Relaxed point defects in Ti5Sb3Zn (P63/mcm)

Each is one defect in a periodic cell, named by the atoms that it adds and removes. Nearby atoms may have rearranged, and its site needn't be the most stable one. Unless it was free, the lattice is the bulk crystal's, which may come from another functional.

One interstitial O atom (OSb18Ti30Zn6), relaxed in PBEsol with the lattice free:
55
Lattice="8.0949 0.0226 5.4638 -4.029 7.1005 5.4654 -4.0678 -7.1228 5.4652" pbc="T T T"
Zn -0.022 -0.007 0.039
Zn -0.039 -0.029 2.748
Ti -3.054 -5.189 4.115
Sb -1.559 -2.871 4.11
Ti 1.072 -1.934 4.108
Ti -2.302 -0.338 4.08
Sb 3.096 -0.004 4.105
Ti 5.892 0.008 4.128
Ti 1.122 1.897 4.114
Sb -1.596 2.272 4.106
Zn -0.063 -0.027 5.448
Ti 0.006 -4.722 5.509
Ti -4.034 2.344 5.467
Ti 4.023 2.359 5.474
Sb -2.541 -4.382 6.846
Sb 1.534 -2.712 6.845
Ti -1.112 -1.946 6.833
Sb -3.102 -0.002 6.812
Ti 2.144 0.028 6.814
Sb 4.944 -0.023 6.826
Ti -1.102 1.929 6.833
Sb 1.545 2.764 6.842
Sb -2.493 4.375 6.855
Ti -0.038 -4.738 8.216
Ti 4.021 -2.384 8.218
Ti -4.019 -2.259 8.156
Zn -0.027 -0.002 8.208
Ti -4.022 2.367 8.179
Ti 4.05 2.352 8.194
Ti 0.004 4.761 8.239
Sb 2.429 -4.381 9.572
O -5.225 -2.674 9.588
Sb -1.594 -2.744 9.571
Ti -6.964 -1.87 9.562
Ti 1.05 -1.936 9.583
Ti -2.218 -0.026 9.586
Sb 3.035 0.004 9.565
Sb -4.99 0.153 9.584
Ti 1.083 1.957 9.558
Sb -1.561 2.72 9.571
Sb 2.524 4.388 9.571
Ti 4.018 -2.359 10.895
Zn -0.008 0.019 10.942
Ti -0.005 4.728 10.929
Ti -3.998 -2.237 10.999
Ti 2.888 -5.201 12.31
Sb 1.529 -2.754 12.288
Ti -1.101 -1.922 12.295
Ti -5.906 -0.007 12.301
Sb -3.093 0.033 12.349
Ti 2.19 -0.016 12.335
Ti -1.104 1.952 12.301
Sb 1.555 2.721 12.295
Ti 2.933 5.175 12.32
Zn -0.033 0.015 13.653
